Relaxed structures: Im-3m Cr(111) on R-3c Al2O3(0001)

4 cells of Cr(111) on 3 of Al2O3(0001), with [1-10] along [10-10]; the film is strained by −1.4% and −1.4% in the plane and +1.6% along its normal. The learned potential PET-MAD placed the film on the substrate, for up to three pairs of terminations. DFT then relaxed up to 6 Å on each side of the interface, with the rest of the substrate held and the rest of the film rigid, and the same atoms of each slab alone.

The strained slab of Im-3m Cr(111) alone (Cr56), relaxed in r2SCAN+rVV10:
56
Lattice="0 8.2256 0 -7.1236 -4.1128 0 0 0 25.6" pbc="T T F"
Cr -4.747 -1.368 7.218
Cr -1.185 0.688 7.218
Cr -4.747 2.744 7.218
Cr -1.185 4.801 7.218
Cr -5.933 -3.422 8.159
Cr -2.371 -1.366 8.159
Cr -5.933 0.691 8.159
Cr -2.371 2.747 8.159
Cr -7.123 -1.37 8.867
Cr -3.561 0.686 8.867
Cr -7.123 2.743 8.867
Cr -3.561 4.799 8.867
Cr -4.747 -1.369 9.815
Cr -1.185 0.688 9.815
Cr -4.747 2.744 9.815
Cr -1.185 4.8 9.815
Cr -5.934 -3.425 10.662
Cr -2.372 -1.368 10.662
Cr -5.934 0.688 10.662
Cr -2.372 2.745 10.662
Cr -7.121 -1.367 11.514
Cr -3.559 0.689 11.514
Cr -7.121 2.746 11.514
Cr -3.559 4.802 11.514
Cr -4.746 -1.367 12.381
Cr -1.184 0.69 12.381
Cr -4.746 2.746 12.381
Cr -1.184 4.802 12.381
Cr -5.934 -3.424 13.233
Cr -2.372 -1.368 13.233
Cr -5.934 0.689 13.233
Cr -2.372 2.745 13.233
Cr -7.121 -1.368 14.098
Cr -3.559 0.689 14.098
Cr -7.121 2.745 14.098
Cr -3.559 4.802 14.098
Cr -4.747 -1.368 14.963
Cr -1.185 0.689 14.963
Cr -4.747 2.745 14.963
Cr -1.185 4.802 14.963
Cr -5.934 -3.424 15.829
Cr -2.372 -1.368 15.829
Cr -5.934 0.689 15.829
Cr -2.372 2.745 15.829
Cr -7.121 -1.368 16.694
Cr -3.559 0.689 16.694
Cr -7.121 2.745 16.694
Cr -3.559 4.802 16.694
Cr -4.747 -1.368 17.559
Cr -1.185 0.689 17.559
Cr -4.747 2.745 17.559
Cr -1.185 4.802 17.559
Cr -5.934 -3.424 18.425
Cr -2.372 -1.368 18.425
Cr -5.934 0.689 18.425
Cr -2.372 2.745 18.425
